Relaxed structures from a DFT study of SiH3N(CH3)2 adsorbed on Si-terminated IrSi(011) (axes b < a < c) precovered with 3.8 PF3 per nm²

They can include metastable forms and reference structures, such as a clean host or a free molecule. Learned potentials proposed many of the starting structures, and made any amorphous part.

A slab (C2F18H9Ir48NP6Si49), relaxed in rev-vdW-DF2 with the first 48 atoms held:
133
Lattice="13.176 0 0 -5.5698 11.9409 0 0 0 27.5" pbc="T T F"
Si 6.923 2.416 6
Si -0.296 2.818 6
Si 2.237 5.401 6
Si 8.194 5.803 6
Si -2.449 8.386 6
Si 3.507 8.788 6
Si 6.04 11.371 6
Si -1.179 11.774 6
Ir 0.398 0.6 6.788
Ir 4.62 2.107 6.788
Ir 8.888 3.585 6.788
Ir -0.066 5.092 6.788
Ir 4.201 6.571 6.788
Ir 8.423 8.078 6.788
Ir -0.485 9.556 6.788
Ir 3.737 11.063 6.788
Ir 6.696 0.194 7.05
Ir 10.963 1.672 7.05
Ir 2.009 3.179 7.05
Ir 6.277 4.657 7.05
Ir -2.677 6.164 7.05
Ir 1.59 7.643 7.05
Ir 5.812 9.15 7.05
Ir -3.096 10.628 7.05
Si 2.703 0.961 7.837
Si 8.66 1.364 7.837
Si 11.193 3.947 7.837
Si 3.973 4.349 7.837
Si 6.506 6.932 7.837
Si -0.713 7.334 7.837
Si 1.82 9.917 7.837
Si 7.777 10.319 7.837
Si 12.434 0.724 8.916
Si 5.215 1.126 8.916
Si 7.747 3.709 8.916
Si 0.528 4.111 8.916
Si 3.061 6.694 8.916
Si 9.018 7.096 8.916
Si -1.625 9.68 8.916
Si 4.331 10.082 8.916
Ir 10.131 0.415 9.704
Ir 1.222 1.894 9.704
Ir 5.444 3.401 9.704
Ir 9.712 4.879 9.704
Ir 0.758 6.386 9.704
Ir 5.025 7.864 9.704
Ir -3.929 9.371 9.704
Ir 0.339 10.849 9.704
Ir 3.301 0.001 9.892
Ir 7.539 1.509 9.914
Ir -1.381 2.986 9.906
Ir 2.85 4.496 9.915
Ir 7.111 5.966 9.909
Ir -1.841 7.465 9.907
Ir 2.421 8.956 9.912
Ir 6.65 10.451 9.898
Si 3.526 2.273 10.717
Si 4.832 5.641 10.726
Si 9.474 2.681 10.787
Si -1.151 5.234 10.776
Si 7.348 8.215 10.778
Si 0.092 8.636 10.758
Si 2.677 11.202 10.77
Si -4.611 11.645 10.769
Si 3.877 8.148 11.841
Si -0.789 11.079 11.831
Si 5.308 11.431 11.847
Si 0.078 2.145 11.87
Si 6.196 2.506 11.857
Si 8.58 5.131 11.881
Si 1.42 5.461 11.864
Si -3.207 8.413 11.853
Ir 6.903 0.269 12.516
Ir 10.964 1.879 12.534
Ir 1.565 7.845 12.521
Ir 5.994 9.238 12.524
Ir -3.11 10.813 12.47
Ir 2.161 3.254 12.564
Ir 6.314 4.842 12.597
Ir -2.496 6.236 12.551
Ir 4.225 1.317 12.768
Ir 3.662 5.856 12.763
Ir 8.338 2.847 13.229
Ir -0.465 4.32 13.196
Ir 8.006 7.279 13.189
Ir -1.034 8.875 13.187
Ir 3.324 10.229 13.225
Ir 7.462 11.843 13.183
Si 8.225 9.61 13.334
Si 0.984 10.046 13.348
Si 9.147 0.619 13.363
Si 1.928 1.049 13.373
Si 4.415 3.62 13.365
Si 10.364 4.046 13.441
Si -0.278 6.657 13.418
Si 5.616 7.034 13.354
P -1.683 9.358 15.231
P 7.671 2.61 15.323
P 0.182 3.99 15.267
P 8.223 6.804 15.332
P 3.423 9.49 15.312
P 6.931 11.797 15.328
F 1.405 4.843 15.785
F 4.466 8.418 15.829
F -3.172 9.344 15.772
F -1.297 10.793 15.765
F 7.574 1.154 15.948
F 0.638 2.604 15.881
F 6.281 3.124 15.874
F 2.142 8.797 15.942
F 11.532 0.913 15.996
F 7.396 5.629 15.99
F 9.62 6.463 15.987
F 6.287 10.503 15.967
H 3.743 1.313 16.29
F 8.6 3.221 16.442
F -0.832 4.381 16.416
F 7.775 7.922 16.352
F -1.046 8.527 16.414
F 3.622 10.566 16.445
F -5.05 11.917 16.355
C 3.536 1.727 17.303
H 2.461 1.934 17.372
H 4.077 2.688 17.377
H 5.754 0.069 17.528
C 5.375 0.589 18.429
N 3.945 0.834 18.368
H -3.016 10.427 18.402
H 5.923 1.544 18.516
Si -2.75 11.708 19.14
H 1.527 0.497 19.27
H 0.052 11.916 19.307
H -2.182 11.346 20.471

A slab (F18Ir48P6Si48), relaxed in rev-vdW-DF2 with the first 48 atoms held:
120
Lattice="13.176 0 0 -5.5698 11.9409 0 0 0 27.5" pbc="T T F"
Si 6.923 2.416 6
Si -0.296 2.818 6
Si 2.237 5.401 6
Si 8.194 5.803 6
Si -2.449 8.386 6
Si 3.507 8.788 6
Si 6.04 11.371 6
Si -1.179 11.774 6
Ir 0.398 0.6 6.788
Ir 4.62 2.107 6.788
Ir 8.888 3.585 6.788
Ir -0.066 5.092 6.788
Ir 4.201 6.571 6.788
Ir 8.423 8.078 6.788
Ir -0.485 9.556 6.788
Ir 3.737 11.063 6.788
Ir 6.696 0.194 7.05
Ir 10.963 1.672 7.05
Ir 2.009 3.179 7.05
Ir 6.277 4.657 7.05
Ir -2.677 6.164 7.05
Ir 1.59 7.643 7.05
Ir 5.812 9.15 7.05
Ir -3.096 10.628 7.05
Si 2.703 0.961 7.837
Si 8.66 1.364 7.837
Si 11.193 3.947 7.837
Si 3.973 4.349 7.837
Si 6.506 6.932 7.837
Si -0.713 7.334 7.837
Si 1.82 9.917 7.837
Si 7.777 10.319 7.837
Si 12.434 0.724 8.916
Si 5.215 1.126 8.916
Si 7.747 3.709 8.916
Si 0.528 4.111 8.916
Si 3.061 6.694 8.916
Si 9.018 7.096 8.916
Si -1.625 9.68 8.916
Si 4.331 10.082 8.916
Ir 10.131 0.415 9.704
Ir 1.222 1.894 9.704
Ir 5.444 3.401 9.704
Ir 9.712 4.879 9.704
Ir 0.758 6.386 9.704
Ir 5.025 7.864 9.704
Ir -3.929 9.371 9.704
Ir 0.339 10.849 9.704
Ir 7.53 1.499 9.904
Ir -1.386 2.983 9.902
Ir 2.85 4.482 9.912
Ir 7.11 5.967 9.9
Ir -1.841 7.479 9.91
Ir 2.412 8.952 9.905
Ir 6.656 10.458 9.898
Ir -2.259 11.939 9.913
Si -1.174 5.263 10.711
Si -4.542 11.603 10.721
Si 3.551 2.242 10.789
Si 9.449 2.688 10.77
Si 4.786 5.655 10.76
Si 7.381 8.208 10.768
Si 0.092 8.652 10.796
Si 2.643 11.204 10.762
Si 0.1 2.13 11.827
Si 1.515 5.47 11.83
Si 3.851 8.133 11.843
Si 5.233 11.413 11.835
Si 6.149 2.457 11.862
Si 8.575 5.134 11.872
Si -3.213 8.461 11.884
Si -0.795 11.094 11.887
Ir 6.884 0.263 12.536
Ir 10.945 1.867 12.513
Ir 2.191 3.253 12.547
Ir 6.258 4.856 12.51
Ir 1.592 7.844 12.545
Ir 5.982 9.208 12.471
Ir -2.526 6.262 12.573
Ir -3.077 10.808 12.592
Ir -0.474 4.304 12.756
Ir 7.452 11.819 12.765
Ir 8.335 2.888 13.144
Ir 4.194 1.304 13.183
Ir 3.629 5.853 13.199
Ir 8.004 7.287 13.175
Ir -1.016 8.844 13.201
Ir 3.35 10.274 13.204
Si -0.244 6.569 13.329
Si 5.651 7.037 13.329
Si 9.125 0.661 13.351
Si 1.789 1.073 13.388
Si 4.422 3.638 13.379
Si 10.41 4.046 13.377
Si 8.193 9.642 13.382
Si 1.011 10.021 13.431
P 4.099 9.887 15.239
P 4.302 0.857 15.345
P 7.88 2.811 15.312
P 2.852 5.888 15.265
P 8.07 6.885 15.351
P -1.45 8.712 15.366
F 1.701 4.909 15.717
F 4.692 8.516 15.781
F 5.268 10.814 15.75
F 2.252 7.202 15.905
F 6.474 3.139 15.951
F 7.043 5.883 16.022
F -2.845 9.053 16.019
F -2.258 11.76 16.012
F 5.62 0.378 16.062
F 8.151 1.457 16.098
F 9.366 6.395 16.098
F -1.2 7.337 16.116
F 3.957 2.065 16.306
F 8.762 3.72 16.255
F 7.739 8.12 16.282
F -0.544 9.586 16.321
F 3.881 5.558 16.413
F 3.098 10.144 16.431
